Relaxed structures from a DFT study of the aqueous cleavage of the Si-O bond of Si(CH3)3-OSiH3 (a cluster model of a low-k organosilicate) by H2O2 (keeping its O-O bond); 3 further explicit waters

They can include metastable forms and fragments. Learned potentials proposed many of the starting structures.

The reactants' complex (3 C, 20 H, 6 O and 2 Si atoms, singlet), relaxed in B3LYP-D4 in a continuum of water:
31
pbc="F F F"
C 0.951 -1.466 0.807
Si -0.551 -1.565 -0.288
C -1.616 -3.031 0.147
C -0.092 -1.554 -2.09
O -1.466 -0.168 -0.02
Si -2.682 0.274 1.009
O 0.512 2.132 2.037
O 0.195 3.317 1.275
O 3.039 1.687 1.231
O -0.242 2.051 -1.095
O 2.416 1.397 -1.414
H 0.661 -1.385 1.868
H 1.567 -0.591 0.551
H 1.573 -2.369 0.69
H -1.921 -3.007 1.207
H -2.527 -3.062 -0.474
H -1.058 -3.967 -0.02
H 0.506 -2.448 -2.335
H -0.99 -1.558 -2.729
H 0.509 -0.666 -2.343
H -2.331 -0.071 2.408
H -3.94 -0.422 0.642
H -2.865 1.737 0.88
H -0.027 2.941 0.383
H 2.891 1.577 0.257
H 3.606 2.468 1.316
H 1.468 1.972 1.797
H -0.758 2.452 -1.81
H -0.743 1.251 -0.813
H 2.464 0.47 -1.691
H 1.451 1.604 -1.387

The products' complex (3 C, 20 H, 6 O and 2 Si atoms, singlet), relaxed in B3LYP-D4 in a continuum of water:
31
pbc="F F F"
C 0.428 2.2 0.73
Si 0.123 0.608 1.642
C 1.502 -0.625 1.448
C -0.321 0.919 3.421
O 0.281 -0.097 -2.395
Si 1.697 0.628 -2.846
O -1.17 -0.233 0.887
O -2.364 0.585 0.802
O -2.07 1.144 -1.783
O -1.493 -2.847 0.24
O 0.335 -2.663 -1.757
H -0.422 2.892 0.837
H 0.596 2.023 -0.343
H 1.323 2.696 1.139
H 1.255 -1.581 1.936
H 1.715 -0.818 0.385
H 2.42 -0.231 1.915
H -1.21 1.564 3.503
H 0.513 1.425 3.936
H -0.526 -0.026 3.95
H 2.722 0.521 -1.777
H 2.241 0.017 -4.086
H 1.377 2.053 -3.09
H -1.421 -1.912 0.551
H -2.345 0.827 -0.172
H -1.228 0.685 -2.028
H -2.748 0.75 -2.353
H -0.331 -2.813 -1.035
H -1.216 -3.388 0.995
H 0.287 -1.073 -2.161
H 0.051 -3.228 -2.491

An intermediate (3 C, 20 H, 6 O and 2 Si atoms, singlet), relaxed in B3LYP-D4 in a continuum of water:
31
pbc="F F F"
C -1.531 0.896 -0.054
Si 0.303 0.678 0.356
C 1.257 2.268 0.688
C 1.255 -0.954 0.564
O 0.68 0.631 -1.477
Si 1.869 1.191 -2.43
O -0.939 1.406 2.877
O -0.125 0.37 2.255
O -1.787 -2.69 -0.294
O -0.658 -1.543 -2.244
O -1.66 -1.719 1.992
H -2.159 1.104 0.822
H -1.936 0.005 -0.556
H -1.639 1.733 -0.763
H 2.337 2.1 0.536
H 0.95 3.063 -0.012
H 1.122 2.649 1.711
H 2.272 -0.798 0.167
H 0.802 -1.757 -0.035
H 1.348 -1.311 1.6
H 1.798 0.514 -3.755
H 1.762 2.659 -2.669
H 3.226 0.939 -1.867
H -0.283 1.88 3.416
H -1.068 -0.902 2.14
H -2.733 -2.723 -0.519
H -1.294 -2.182 -1.069
H -0.133 -0.722 -2.001
H -0.019 -2.154 -2.641
H -1.322 -2.404 2.59
H -1.694 -2.227 0.673

A reactant or product on its own (3 C, 10 H, 2 O and 1 Si atoms, singlet), relaxed in B3LYP-D4 in a continuum of water:
16
pbc="F F F"
C 1.127 -0.67 -1.142
Si -0.129 0.094 -0.001
C -0.816 1.693 -0.656
C 0.527 0.25 1.733
O -1.54 -0.89 0.016
O -1.217 -2.208 0.54
H 2.014 -0.018 -1.211
H 0.717 -0.797 -2.157
H 1.46 -1.654 -0.775
H -1.253 1.562 -1.659
H -1.59 2.103 0.013
H -0.004 2.435 -0.733
H 0.856 -0.724 2.128
H -0.236 0.663 2.413
H 1.397 0.929 1.743
H -1.311 -2.767 -0.253
